Relaxed structures from a DFT study of Nb at the (10-11)[1-210] symmetric tilt grain boundary in hcp Ru

They can include metastable forms and reference structures, such as a clean host or a free molecule. Learned potentials proposed many of the starting structures, and made any amorphous part.

A periodic cell (NbRu139), relaxed in r2SCAN with the first 20 atoms held:
140
Lattice="6.7603 -4.8633 0 6.7603 4.8633 0 0 0 28.8611" pbc="T T T"
Ru 6.084 -2.667 0
Ru 8.788 -2.667 0
Ru 2.028 -0.428 0
Ru 4.732 -0.428 0
Ru 7.436 -0.428 0
Ru 10.14 -0.428 0
Ru 12.844 -0.428 0
Ru 4.732 2.196 0
Ru 7.436 2.196 0
Ru 10.14 2.196 0
Ru 7.436 -4.095 1.885
Ru 3.38 0.768 1.885
Ru 6.084 0.768 1.885
Ru 8.788 0.768 1.885
Ru 11.492 0.768 1.885
Ru 7.436 -4.095 26.977
Ru 3.38 0.768 26.977
Ru 6.084 0.768 26.977
Ru 8.788 0.768 26.977
Ru 11.492 0.768 26.977
Ru 4.73 -1.518 2.275
Ru 7.435 -1.518 2.275
Ru 10.139 -1.518 2.275
Ru 6.083 3.345 2.275
Ru 8.786 3.345 2.275
Ru 6.083 -3.008 3.972
Ru 8.788 -3.008 3.971
Ru 4.732 1.855 3.971
Ru 7.435 1.855 3.971
Ru 10.139 1.855 3.971
Ru 0.674 -0.391 4.293
Ru 3.379 -0.392 4.293
Ru 6.083 -0.392 4.292
Ru 8.787 -0.392 4.293
Ru 11.492 -0.391 4.293
Ru 4.732 -1.881 6.01
Ru 7.433 -1.88 6.01
Ru 10.139 -1.879 6.011
Ru 6.083 2.983 6.01
Ru 8.787 2.984 6.011
Ru 6.082 -4.124 6.357
Ru 2.025 0.742 6.357
Ru 4.73 0.741 6.357
Ru 7.434 0.741 6.357
Ru 10.139 0.742 6.356
Ru 3.377 -0.751 8.06
Ru 6.083 -0.754 8.062
Ru 8.789 -0.751 8.059
Ru 11.491 -0.754 8.058
Ru 7.435 4.109 8.058
Ru 4.728 -2.995 8.405
Ru 7.435 -2.995 8.405
Ru 3.378 1.869 8.401
Ru 6.082 1.868 8.405
Ru 8.785 1.869 8.401
Ru 2.033 0.379 10.117
Ru 4.732 0.382 10.112
Ru 7.432 0.382 10.111
Ru 10.13 0.379 10.117
Ru 12.842 0.373 10.129
Ru 3.38 -1.872 10.444
Ru 8.782 -1.872 10.445
Ru 4.726 2.994 10.448
Ru 7.436 2.995 10.448
Ru 6.081 -1.871 10.452
Ru 4.729 -3.37 12.137
Ru 7.435 -3.369 12.138
Ru 6.082 1.492 12.145
Ru 3.373 1.511 12.157
Ru 8.791 1.511 12.157
Ru 2.027 -0.783 12.533
Ru 4.711 -0.762 12.508
Ru 7.451 -0.761 12.507
Ru 10.134 -0.783 12.534
Ru 6.081 4.089 12.541
Ru 3.347 -2.215 14.431
Nb 6.082 -2.215 14.431
Ru 8.816 -2.216 14.431
Ru 0.68 0.39 14.43
Ru 3.388 0.393 14.43
Ru 6.081 0.432 14.431
Ru 8.774 0.394 14.43
Ru 11.481 0.39 14.43
Ru 4.737 2.64 14.431
Ru 7.426 2.64 14.431
Ru 2.026 -0.783 16.328
Ru 10.134 -0.783 16.328
Ru 6.08 4.089 16.32
Ru 4.71 -0.761 16.354
Ru 7.45 -0.761 16.354
Ru 4.729 -3.369 16.724
Ru 7.435 -3.368 16.724
Ru 3.373 1.512 16.704
Ru 6.081 1.492 16.716
Ru 8.791 1.512 16.704
Ru 3.38 -1.872 18.417
Ru 6.081 -1.871 18.409
Ru 8.783 -1.872 18.417
Ru 4.726 2.995 18.413
Ru 7.436 2.995 18.413
Ru 2.033 0.378 18.743
Ru 4.731 0.382 18.749
Ru 7.432 0.382 18.75
Ru 10.13 0.379 18.744
Ru 12.841 0.373 18.731
Ru 4.728 -2.997 20.456
Ru 7.434 -2.997 20.456
Ru 3.378 1.868 20.46
Ru 6.081 1.867 20.456
Ru 8.784 1.868 20.46
Ru 3.376 -0.752 20.802
Ru 6.082 -0.755 20.8
Ru 8.788 -0.751 20.802
Ru 11.49 -0.755 20.803
Ru 7.434 4.109 20.803
Ru 6.082 -4.124 22.504
Ru 2.026 0.743 22.504
Ru 4.73 0.742 22.504
Ru 7.434 0.742 22.504
Ru 10.139 0.743 22.504
Ru 4.733 -1.88 22.852
Ru 7.434 -1.88 22.852
Ru 10.139 -1.878 22.851
Ru 6.083 2.984 22.852
Ru 8.787 2.985 22.851
Ru 0.675 -0.391 24.569
Ru 3.379 -0.391 24.569
Ru 6.083 -0.392 24.57
Ru 8.787 -0.391 24.569
Ru 11.491 -0.391 24.569
Ru 6.083 -3.008 24.889
Ru 8.788 -3.008 24.891
Ru 4.731 1.854 24.891
Ru 7.435 1.855 24.891
Ru 10.138 1.855 24.891
Ru 4.73 -1.519 26.587
Ru 7.435 -1.519 26.586
Ru 10.139 -1.519 26.587
Ru 6.083 3.344 26.587
Ru 8.786 3.344 26.587

A periodic cell (NbRu139), relaxed in r2SCAN with the first 20 atoms held:
140
Lattice="6.7603 -4.8633 0 6.7603 4.8633 0 0 0 28.8611" pbc="T T T"
Ru 6.084 -2.667 0
Ru 8.788 -2.667 0
Ru 2.028 -0.428 0
Ru 4.732 -0.428 0
Ru 7.436 -0.428 0
Ru 10.14 -0.428 0
Ru 12.844 -0.428 0
Ru 4.732 2.196 0
Ru 7.436 2.196 0
Ru 10.14 2.196 0
Ru 7.436 -4.095 1.885
Ru 3.38 0.768 1.885
Ru 6.084 0.768 1.885
Ru 8.788 0.768 1.885
Ru 11.492 0.768 1.885
Ru 7.436 -4.095 26.977
Ru 3.38 0.768 26.977
Ru 6.084 0.768 26.977
Ru 8.788 0.768 26.977
Ru 11.492 0.768 26.977
Ru 4.731 -1.518 2.275
Ru 7.435 -1.519 2.275
Ru 10.138 -1.518 2.275
Ru 6.083 3.346 2.275
Ru 8.787 3.345 2.275
Ru 6.085 -3.009 3.969
Ru 8.786 -3.009 3.969
Ru 4.731 1.855 3.972
Ru 7.435 1.856 3.972
Ru 10.14 1.855 3.972
Ru 0.675 -0.392 4.292
Ru 3.378 -0.389 4.293
Ru 6.082 -0.392 4.294
Ru 8.788 -0.392 4.294
Ru 11.492 -0.389 4.293
Ru 4.728 -1.877 6.011
Ru 7.435 -1.879 6.015
Ru 10.142 -1.877 6.012
Ru 6.083 2.983 6.008
Ru 8.787 2.983 6.008
Ru 6.081 -4.121 6.358
Ru 2.027 0.742 6.358
Ru 4.73 0.742 6.354
Ru 7.434 0.741 6.359
Ru 10.138 0.742 6.354
Ru 6.087 -0.749 8.047
Ru 8.782 -0.749 8.047
Ru 3.385 -0.752 8.061
Ru 11.485 -0.752 8.061
Ru 7.435 4.107 8.067
Ru 4.733 -2.994 8.4
Ru 7.433 -2.996 8.419
Ru 3.374 1.869 8.401
Ru 6.081 1.868 8.408
Ru 8.787 1.868 8.408
Ru 2.031 0.36 10.104
Ru 4.723 0.387 10.129
Ru 7.434 0.365 10.131
Ru 10.146 0.387 10.129
Ru 12.837 0.36 10.104
Ru 6.064 -1.854 10.435
Ru 8.804 -1.854 10.435
Ru 3.373 -1.873 10.455
Ru 4.734 2.991 10.454
Ru 7.434 3 10.453
Ru 6.087 1.494 12.145
Ru 8.782 1.494 12.145
Ru 4.706 -3.362 12.165
Nb 7.434 -3.336 12.197
Ru 3.403 1.501 12.165
Ru 4.739 -0.789 12.547
Ru 10.127 -0.789 12.547
Ru 7.433 -0.733 12.548
Ru 2.049 -0.818 12.553
Ru 6.057 4.045 12.552
Ru 3.367 0.402 14.434
Ru 6.077 0.415 14.439
Ru 8.789 0.415 14.439
Ru 11.5 0.402 14.434
Ru 7.433 2.661 14.408
Ru 3.39 -2.22 14.454
Ru 6.069 -2.206 14.481
Ru 8.798 -2.206 14.481
Ru 0.673 0.397 14.459
Ru 4.717 2.644 14.454
Ru 2.027 -0.782 16.344
Ru 4.724 -0.771 16.334
Ru 7.432 -0.776 16.327
Ru 10.142 -0.771 16.334
Ru 6.077 4.082 16.345
Ru 4.73 -3.359 16.711
Ru 7.434 -3.353 16.721
Ru 3.378 1.504 16.711
Ru 6.082 1.507 16.721
Ru 8.786 1.507 16.721
Ru 3.377 -1.866 18.414
Ru 6.08 -1.866 18.416
Ru 8.787 -1.866 18.416
Ru 4.729 2.998 18.414
Ru 7.434 2.994 18.419
Ru 2.025 0.379 18.742
Ru 4.731 0.382 18.74
Ru 7.433 0.379 18.74
Ru 10.136 0.382 18.74
Ru 12.842 0.378 18.742
Ru 4.73 -2.997 20.457
Ru 7.434 -2.995 20.457
Ru 3.377 1.866 20.457
Ru 6.081 1.867 20.458
Ru 8.786 1.867 20.458
Ru 3.378 -0.754 20.802
Ru 6.082 -0.753 20.803
Ru 8.787 -0.753 20.803
Ru 11.49 -0.754 20.802
Ru 7.434 4.11 20.803
Ru 6.083 -4.121 22.505
Ru 2.026 0.743 22.505
Ru 4.73 0.742 22.505
Ru 7.434 0.742 22.505
Ru 10.139 0.742 22.505
Ru 4.732 -1.878 22.851
Ru 7.435 -1.878 22.852
Ru 10.139 -1.878 22.851
Ru 6.083 2.985 22.852
Ru 8.788 2.985 22.852
Ru 0.675 -0.391 24.569
Ru 3.379 -0.391 24.569
Ru 6.083 -0.39 24.569
Ru 8.787 -0.39 24.569
Ru 11.491 -0.391 24.569
Ru 6.083 -3.008 24.89
Ru 8.787 -3.008 24.89
Ru 4.731 1.855 24.891
Ru 7.435 1.855 24.89
Ru 10.139 1.855 24.891
Ru 4.731 -1.519 26.587
Ru 7.435 -1.519 26.587
Ru 10.139 -1.519 26.587
Ru 6.083 3.345 26.587
Ru 8.787 3.345 26.587

A periodic cell (NbRu139), relaxed in r2SCAN with the first 20 atoms held:
140
Lattice="6.7603 -4.8633 0 6.7603 4.8633 0 0 0 28.8611" pbc="T T T"
Ru 6.084 -2.667 0
Ru 8.788 -2.667 0
Ru 2.028 -0.428 0
Ru 4.732 -0.428 0
Ru 7.436 -0.428 0
Ru 10.14 -0.428 0
Ru 12.844 -0.428 0
Ru 4.732 2.196 0
Ru 7.436 2.196 0
Ru 10.14 2.196 0
Ru 7.436 -4.095 1.885
Ru 3.38 0.768 1.885
Ru 6.084 0.768 1.885
Ru 8.788 0.768 1.885
Ru 11.492 0.768 1.885
Ru 7.436 -4.095 26.977
Ru 3.38 0.768 26.977
Ru 6.084 0.768 26.977
Ru 8.788 0.768 26.977
Ru 11.492 0.768 26.977
Ru 4.73 -1.518 2.275
Ru 7.435 -1.517 2.276
Ru 10.139 -1.518 2.275
Ru 6.082 3.345 2.275
Ru 8.786 3.345 2.275
Ru 6.083 -3.008 3.97
Ru 8.787 -3.008 3.97
Ru 4.732 1.855 3.972
Ru 7.435 1.854 3.972
Ru 10.139 1.855 3.972
Ru 0.675 -0.391 4.292
Ru 3.378 -0.391 4.293
Ru 6.084 -0.392 4.293
Ru 8.785 -0.392 4.292
Ru 11.491 -0.391 4.293
Ru 4.731 -1.881 6.01
Ru 7.435 -1.879 6.014
Ru 10.139 -1.881 6.01
Ru 6.082 2.984 6.009
Ru 8.788 2.984 6.009
Ru 6.081 -4.124 6.355
Ru 2.026 0.739 6.355
Ru 4.726 0.742 6.358
Ru 7.434 0.741 6.358
Ru 10.141 0.741 6.358
Ru 3.379 -0.759 8.059
Ru 6.081 -0.751 8.058
Ru 8.788 -0.752 8.059
Ru 11.49 -0.759 8.059
Ru 7.434 4.106 8.065
Ru 4.727 -3.002 8.401
Ru 7.433 -3.004 8.41
Ru 3.379 1.861 8.401
Ru 6.077 1.874 8.401
Ru 8.79 1.874 8.401
Ru 2.024 0.371 10.128
Ru 4.736 0.381 10.136
Ru 7.434 0.39 10.109
Ru 10.131 0.381 10.136
Ru 12.843 0.371 10.128
Ru 3.385 -1.866 10.442
Ru 6.062 -1.877 10.434
Ru 8.804 -1.877 10.434
Ru 4.721 2.998 10.442
Ru 7.433 2.978 10.463
Ru 7.434 -3.402 12.149
Ru 4.738 -3.355 12.154
Ru 3.369 1.508 12.155
Ru 6.062 1.522 12.159
Ru 8.805 1.522 12.159
Ru 4.696 -0.785 12.536
Nb 7.432 -0.818 12.529
Ru 10.168 -0.785 12.537
Ru 2.019 -0.782 12.555
Ru 6.085 4.082 12.554
Ru 3.377 -2.208 14.436
Ru 0.672 0.405 14.441
Ru 3.381 0.41 14.435
Ru 11.485 0.41 14.435
Ru 7.433 2.641 14.447
Ru 4.729 2.655 14.434
Ru 6.076 -2.23 14.487
Ru 8.79 -2.23 14.487
Ru 6.076 0.421 14.451
Ru 8.79 0.422 14.451
Ru 2.024 -0.779 16.329
Ru 4.726 -0.779 16.335
Ru 7.431 -0.784 16.318
Ru 10.137 -0.779 16.335
Ru 6.079 4.085 16.329
Ru 4.724 -3.359 16.719
Ru 7.433 -3.36 16.711
Ru 3.381 1.504 16.719
Ru 6.084 1.509 16.729
Ru 8.782 1.509 16.729
Ru 3.379 -1.868 18.419
Ru 6.08 -1.869 18.416
Ru 8.785 -1.869 18.416
Ru 4.726 2.996 18.419
Ru 7.433 2.992 18.414
Ru 2.025 0.375 18.741
Ru 4.728 0.378 18.74
Ru 7.433 0.376 18.737
Ru 10.137 0.379 18.74
Ru 12.84 0.375 18.741
Ru 4.729 -2.997 20.457
Ru 7.433 -3 20.457
Ru 3.376 1.867 20.457
Ru 6.08 1.865 20.457
Ru 8.785 1.865 20.457
Ru 3.377 -0.755 20.803
Ru 6.083 -0.755 20.805
Ru 8.784 -0.755 20.805
Ru 11.49 -0.755 20.803
Ru 7.434 4.107 20.801
Ru 6.082 -4.122 22.504
Ru 2.025 0.741 22.504
Ru 4.729 0.741 22.505
Ru 7.434 0.741 22.505
Ru 10.138 0.741 22.505
Ru 4.73 -1.88 22.852
Ru 7.435 -1.879 22.85
Ru 10.139 -1.879 22.852
Ru 6.083 2.984 22.852
Ru 8.787 2.984 22.852
Ru 0.675 -0.391 24.57
Ru 3.379 -0.391 24.569
Ru 6.083 -0.392 24.569
Ru 8.787 -0.392 24.569
Ru 11.491 -0.391 24.569
Ru 6.083 -3.009 24.891
Ru 8.787 -3.009 24.891
Ru 4.731 1.854 24.89
Ru 7.435 1.855 24.89
Ru 10.139 1.854 24.89
Ru 4.73 -1.519 26.587
Ru 7.435 -1.519 26.587
Ru 10.139 -1.519 26.587
Ru 6.083 3.344 26.587
Ru 8.787 3.344 26.587

A periodic cell (NbRu139), relaxed in r2SCAN with the first 20 atoms held:
140
Lattice="6.7603 -4.8633 0 6.7603 4.8633 0 0 0 28.8611" pbc="T T T"
Ru 6.084 -2.667 0
Ru 8.788 -2.667 0
Ru 2.028 -0.428 0
Ru 4.732 -0.428 0
Ru 7.436 -0.428 0
Ru 10.14 -0.428 0
Ru 12.844 -0.428 0
Ru 4.732 2.196 0
Ru 7.436 2.196 0
Ru 10.14 2.196 0
Ru 7.436 -4.095 1.885
Ru 3.38 0.768 1.885
Ru 6.084 0.768 1.885
Ru 8.788 0.768 1.885
Ru 11.492 0.768 1.885
Ru 7.436 -4.095 26.977
Ru 3.38 0.768 26.977
Ru 6.084 0.768 26.977
Ru 8.788 0.768 26.977
Ru 11.492 0.768 26.977
Ru 4.73 -1.518 2.275
Ru 7.434 -1.518 2.276
Ru 10.139 -1.518 2.275
Ru 6.082 3.345 2.274
Ru 8.787 3.344 2.274
Ru 6.083 -3.009 3.97
Ru 8.788 -3.009 3.97
Ru 4.731 1.855 3.971
Ru 7.435 1.856 3.971
Ru 10.139 1.855 3.972
Ru 0.675 -0.39 4.294
Ru 3.379 -0.391 4.293
Ru 6.083 -0.392 4.292
Ru 8.787 -0.392 4.293
Ru 11.491 -0.392 4.293
Ru 4.731 -1.879 6.012
Ru 7.435 -1.882 6.011
Ru 10.138 -1.879 6.013
Ru 6.083 2.984 6.01
Ru 8.786 2.984 6.01
Ru 6.083 -4.123 6.355
Ru 2.024 0.74 6.355
Ru 4.73 0.741 6.358
Ru 7.434 0.742 6.356
Ru 10.137 0.741 6.358
Ru 3.377 -0.754 8.058
Ru 6.082 -0.753 8.056
Ru 8.787 -0.753 8.055
Ru 11.492 -0.753 8.058
Ru 7.434 4.11 8.062
Ru 4.727 -2.995 8.406
Ru 7.433 -2.993 8.406
Ru 3.38 1.868 8.405
Ru 6.081 1.865 8.402
Ru 8.786 1.865 8.403
Ru 2.027 0.381 10.122
Ru 4.73 0.376 10.12
Ru 7.433 0.378 10.127
Ru 10.137 0.376 10.12
Ru 12.84 0.381 10.123
Ru 3.377 -1.875 10.446
Ru 6.074 -1.858 10.44
Ru 8.792 -1.858 10.44
Ru 4.729 2.988 10.446
Ru 7.433 2.991 10.457
Ru 4.735 -3.366 12.149
Ru 7.433 -3.354 12.125
Ru 3.372 1.497 12.149
Ru 6.082 1.497 12.152
Ru 8.786 1.497 12.152
Ru 2.058 -0.799 12.512
Ru 4.729 -0.782 12.529
Ru 7.432 -0.79 12.545
Ru 10.135 -0.782 12.529
Ru 6.046 4.064 12.512
Ru 3.364 -2.193 14.431
Ru 6.068 -2.187 14.431
Ru 8.798 -2.188 14.43
Nb 0.673 0.428 14.43
Ru 3.407 0.415 14.43
Ru 6.084 0.414 14.43
Ru 8.781 0.414 14.43
Ru 11.458 0.415 14.43
Ru 7.433 2.617 14.43
Ru 4.741 2.67 14.431
Ru 2.058 -0.799 16.349
Ru 4.728 -0.783 16.332
Ru 7.432 -0.79 16.316
Ru 10.134 -0.782 16.332
Ru 6.045 4.064 16.349
Ru 4.734 -3.365 16.712
Ru 7.432 -3.353 16.735
Ru 3.371 1.498 16.711
Ru 6.081 1.498 16.709
Ru 8.785 1.498 16.708
Ru 3.376 -1.875 18.415
Ru 6.074 -1.858 18.422
Ru 8.792 -1.857 18.421
Ru 4.729 2.988 18.415
Ru 7.433 2.991 18.404
Ru 2.026 0.38 18.738
Ru 4.73 0.376 18.741
Ru 7.432 0.377 18.734
Ru 10.136 0.376 18.741
Ru 12.839 0.38 18.738
Ru 4.726 -2.996 20.455
Ru 7.433 -2.994 20.455
Ru 3.379 1.867 20.455
Ru 6.08 1.863 20.458
Ru 8.785 1.863 20.458
Ru 3.377 -0.755 20.804
Ru 6.081 -0.753 20.806
Ru 8.786 -0.754 20.806
Ru 11.491 -0.754 20.803
Ru 7.434 4.109 20.799
Ru 6.083 -4.123 22.506
Ru 2.025 0.741 22.506
Ru 4.73 0.742 22.503
Ru 7.434 0.742 22.505
Ru 10.138 0.742 22.503
Ru 4.731 -1.878 22.849
Ru 10.138 -1.878 22.849
Ru 7.435 -1.881 22.851
Ru 6.083 2.984 22.852
Ru 8.786 2.984 22.852
Ru 0.675 -0.39 24.568
Ru 3.379 -0.391 24.569
Ru 6.083 -0.392 24.57
Ru 8.787 -0.392 24.569
Ru 11.491 -0.391 24.569
Ru 6.082 -3.009 24.891
Ru 8.788 -3.009 24.891
Ru 4.731 1.854 24.89
Ru 7.435 1.855 24.89
Ru 10.139 1.854 24.89
Ru 4.73 -1.519 26.587
Ru 7.435 -1.518 26.586
Ru 10.139 -1.519 26.587
Ru 6.082 3.344 26.587
Ru 8.787 3.343 26.587

A slab (NbRu139), relaxed in r2SCAN with the first 20 atoms held:
140
Lattice="6.7603 -4.8633 0 6.7603 4.8633 0 0 0 39.89" pbc="T T F"
Ru 7.432 -4.081 17.035
Ru 3.376 0.782 17.035
Ru 6.08 0.782 17.035
Ru 8.784 0.782 17.035
Ru 11.488 0.782 17.035
Ru 6.08 -2.662 18.92
Ru 8.784 -2.662 18.92
Ru 2.024 -0.418 18.92
Ru 4.728 -0.418 18.92
Ru 7.432 -0.418 18.92
Ru 10.136 -0.418 18.92
Ru 12.84 -0.418 18.92
Ru 4.728 2.201 18.92
Ru 7.432 2.201 18.92
Ru 10.136 2.201 18.92
Ru 7.432 -4.086 20.806
Ru 3.376 0.777 20.806
Ru 6.08 0.777 20.806
Ru 8.784 0.777 20.806
Ru 11.488 0.777 20.806
Ru 2.024 -0.716 6.502
Ru 4.728 -0.716 6.502
Ru 7.432 -0.716 6.502
Ru 10.136 -0.716 6.502
Ru 6.08 4.147 6.502
Ru 4.727 -3.374 6.782
Ru 7.431 -3.374 6.782
Ru 3.375 1.49 6.782
Ru 6.079 1.49 6.782
Ru 8.783 1.49 6.782
Ru 3.374 -1.839 8.438
Ru 6.079 -1.839 8.438
Ru 8.783 -1.839 8.438
Ru 4.727 3.024 8.438
Ru 7.431 3.024 8.438
Ru 2.022 0.398 8.763
Ru 4.726 0.398 8.763
Ru 7.43 0.398 8.763
Ru 10.134 0.398 8.763
Ru 12.838 0.398 8.763
Ru 4.727 -2.984 10.514
Ru 7.431 -2.984 10.514
Ru 3.375 1.88 10.514
Ru 6.079 1.88 10.514
Ru 8.783 1.88 10.514
Ru 3.376 -0.74 10.853
Ru 6.08 -0.74 10.853
Ru 8.784 -0.74 10.853
Ru 11.488 -0.74 10.853
Ru 7.432 4.123 10.853
Ru 6.08 -4.108 12.552
Ru 2.023 0.756 12.552
Ru 4.728 0.756 12.552
Ru 7.432 0.756 12.552
Ru 10.136 0.756 12.552
Ru 4.727 -1.864 12.903
Ru 7.431 -1.864 12.903
Ru 10.136 -1.864 12.903
Ru 6.079 2.999 12.903
Ru 8.783 2.999 12.903
Ru 0.671 -0.38 14.625
Ru 3.376 -0.38 14.625
Ru 6.08 -0.38 14.626
Ru 8.784 -0.38 14.625
Ru 11.488 -0.38 14.625
Ru 6.08 -2.996 14.941
Ru 8.784 -2.996 14.941
Ru 4.728 1.867 14.941
Ru 7.432 1.867 14.941
Ru 10.136 1.867 14.941
Ru 4.727 -1.507 16.642
Ru 7.431 -1.507 16.641
Ru 10.136 -1.507 16.642
Ru 6.079 3.356 16.642
Ru 8.783 3.356 16.642
Ru 4.727 -1.509 21.198
Ru 7.432 -1.508 21.199
Ru 10.136 -1.509 21.198
Ru 6.08 3.354 21.198
Ru 8.783 3.354 21.198
Ru 6.08 -2.999 22.895
Ru 8.785 -2.999 22.895
Ru 4.729 1.864 22.897
Ru 7.432 1.865 22.897
Ru 10.136 1.864 22.897
Ru 0.672 -0.382 23.218
Ru 3.377 -0.382 23.218
Ru 6.08 -0.382 23.218
Ru 8.783 -0.382 23.218
Ru 11.487 -0.382 23.218
Ru 4.729 -1.869 24.942
Ru 7.432 -1.87 24.941
Ru 10.135 -1.869 24.942
Ru 6.079 2.995 24.938
Ru 8.784 2.995 24.939
Ru 6.082 -4.112 25.281
Ru 2.021 0.752 25.281
Ru 4.727 0.752 25.284
Ru 7.431 0.752 25.283
Ru 10.136 0.752 25.284
Ru 3.374 -0.74 26.989
Ru 6.078 -0.739 26.989
Ru 8.785 -0.739 26.989
Ru 11.489 -0.74 26.989
Ru 7.432 4.127 26.994
Ru 4.724 -2.986 27.339
Ru 7.431 -2.986 27.339
Ru 3.379 1.878 27.339
Ru 6.081 1.879 27.334
Ru 8.782 1.879 27.334
Ru 2.025 0.387 29.043
Ru 4.73 0.374 29.039
Ru 7.432 0.38 29.046
Ru 10.134 0.374 29.039
Ru 12.838 0.387 29.043
Ru 3.381 -1.868 29.377
Ru 6.081 -1.853 29.381
Ru 8.782 -1.852 29.381
Ru 4.722 2.995 29.377
Ru 7.431 3.001 29.388
Ru 4.738 -3.342 31.135
Ru 3.362 1.521 31.135
Ru 6.078 1.511 31.121
Ru 8.782 1.512 31.12
Ru 7.431 -3.365 31.158
Ru 2.041 -0.719 31.437
Ru 4.723 -0.713 31.443
Ru 10.139 -0.713 31.443
Ru 6.061 4.144 31.437
Ru 7.432 -0.741 31.458
Ru 3.349 -2.222 33.122
Ru 6.058 -2.227 33.107
Ru 8.804 -2.228 33.109
Ru 4.754 2.642 33.121
Ru 7.431 2.588 33.1
Ru 3.395 0.425 33.399
Ru 6.081 0.408 33.399
Ru 8.783 0.409 33.398
Ru 11.47 0.424 33.399
Nb 0.673 0.299 33.558

A slab (NbRu139), relaxed in r2SCAN with the first 20 atoms held:
140
Lattice="6.7603 -4.8633 0 6.7603 4.8633 0 0 0 39.89" pbc="T T F"
Ru 7.432 -4.081 17.035
Ru 3.376 0.782 17.035
Ru 6.08 0.782 17.035
Ru 8.784 0.782 17.035
Ru 11.488 0.782 17.035
Ru 6.08 -2.662 18.92
Ru 8.784 -2.662 18.92
Ru 2.024 -0.418 18.92
Ru 4.728 -0.418 18.92
Ru 7.432 -0.418 18.92
Ru 10.136 -0.418 18.92
Ru 12.84 -0.418 18.92
Ru 4.728 2.201 18.92
Ru 7.432 2.201 18.92
Ru 10.136 2.201 18.92
Ru 7.432 -4.086 20.806
Ru 3.376 0.777 20.806
Ru 6.08 0.777 20.806
Ru 8.784 0.777 20.806
Ru 11.488 0.777 20.806
Ru 2.021 -0.72 6.5
Ru 4.725 -0.72 6.5
Ru 7.429 -0.72 6.5
Ru 10.133 -0.72 6.5
Ru 6.077 4.143 6.5
Ru 4.724 -3.377 6.78
Ru 7.428 -3.377 6.78
Ru 3.372 1.486 6.78
Ru 6.076 1.486 6.78
Ru 8.78 1.486 6.78
Ru 3.372 -1.842 8.437
Ru 6.076 -1.842 8.437
Ru 8.78 -1.842 8.437
Ru 4.724 3.021 8.437
Ru 7.428 3.021 8.437
Ru 2.019 0.395 8.762
Ru 4.723 0.395 8.762
Ru 7.427 0.395 8.762
Ru 10.131 0.395 8.762
Ru 12.835 0.395 8.762
Ru 4.724 -2.986 10.513
Ru 7.429 -2.986 10.513
Ru 3.372 1.877 10.513
Ru 6.076 1.877 10.513
Ru 8.78 1.877 10.513
Ru 3.373 -0.742 10.852
Ru 6.077 -0.742 10.852
Ru 8.782 -0.742 10.852
Ru 11.486 -0.742 10.852
Ru 7.429 4.121 10.852
Ru 6.078 -4.11 12.551
Ru 2.022 0.754 12.551
Ru 4.726 0.754 12.551
Ru 7.43 0.754 12.551
Ru 10.134 0.754 12.551
Ru 4.726 -1.866 12.902
Ru 7.43 -1.866 12.902
Ru 10.134 -1.866 12.902
Ru 6.078 2.997 12.902
Ru 8.782 2.997 12.902
Ru 0.67 -0.381 14.625
Ru 3.374 -0.381 14.625
Ru 6.078 -0.381 14.625
Ru 8.782 -0.381 14.625
Ru 11.487 -0.381 14.625
Ru 6.079 -2.997 14.941
Ru 8.783 -2.997 14.941
Ru 4.727 1.866 14.941
Ru 7.431 1.866 14.941
Ru 10.135 1.866 14.941
Ru 4.727 -1.507 16.641
Ru 7.431 -1.507 16.641
Ru 10.135 -1.508 16.641
Ru 6.079 3.356 16.641
Ru 8.783 3.356 16.641
Ru 4.727 -1.509 21.199
Ru 7.431 -1.509 21.199
Ru 10.136 -1.509 21.198
Ru 6.079 3.354 21.198
Ru 8.783 3.354 21.198
Ru 6.08 -2.999 22.899
Ru 8.785 -3 22.897
Ru 4.728 1.863 22.897
Ru 7.432 1.863 22.897
Ru 10.135 1.864 22.897
Ru 0.671 -0.382 23.219
Ru 3.375 -0.383 23.219
Ru 6.079 -0.383 23.219
Ru 8.784 -0.383 23.219
Ru 11.487 -0.382 23.219
Ru 4.728 -1.871 24.94
Ru 7.43 -1.871 24.94
Ru 10.135 -1.869 24.942
Ru 6.079 2.994 24.94
Ru 8.784 2.994 24.942
Ru 6.079 -4.113 25.285
Ru 4.725 0.749 25.286
Ru 7.432 0.749 25.286
Ru 2.022 0.752 25.285
Ru 10.135 0.752 25.285
Ru 3.373 -0.74 26.997
Ru 6.079 -0.743 26.992
Ru 8.785 -0.74 26.997
Ru 11.487 -0.745 26.99
Ru 7.431 4.119 26.991
Ru 4.727 -2.988 27.338
Ru 7.431 -2.989 27.338
Ru 3.376 1.875 27.337
Ru 6.079 1.875 27.336
Ru 8.782 1.875 27.337
Ru 2.026 0.382 29.043
Ru 4.731 0.381 29.036
Ru 7.426 0.381 29.036
Ru 10.131 0.382 29.043
Ru 12.839 0.375 29.05
Ru 3.379 -1.864 29.389
Ru 6.078 -1.868 29.391
Ru 8.778 -1.863 29.389
Ru 4.723 2.997 29.382
Ru 7.433 2.997 29.382
Ru 4.737 -3.359 31.128
Ru 7.419 -3.36 31.127
Ru 3.375 1.52 31.132
Ru 6.077 1.511 31.124
Ru 8.78 1.52 31.131
Ru 2.027 -0.722 31.451
Ru 4.72 -0.735 31.454
Ru 7.437 -0.735 31.453
Ru 10.13 -0.722 31.451
Ru 6.078 4.159 31.453
Ru 3.335 -2.279 33.12
Ru 8.82 -2.278 33.12
Ru 4.727 2.626 33.103
Ru 7.429 2.624 33.104
Nb 6.079 -2.146 33.278
Ru 0.658 0.389 33.417
Ru 3.407 0.374 33.403
Ru 8.752 0.374 33.402
Ru 11.502 0.39 33.417
Ru 6.079 0.455 33.41
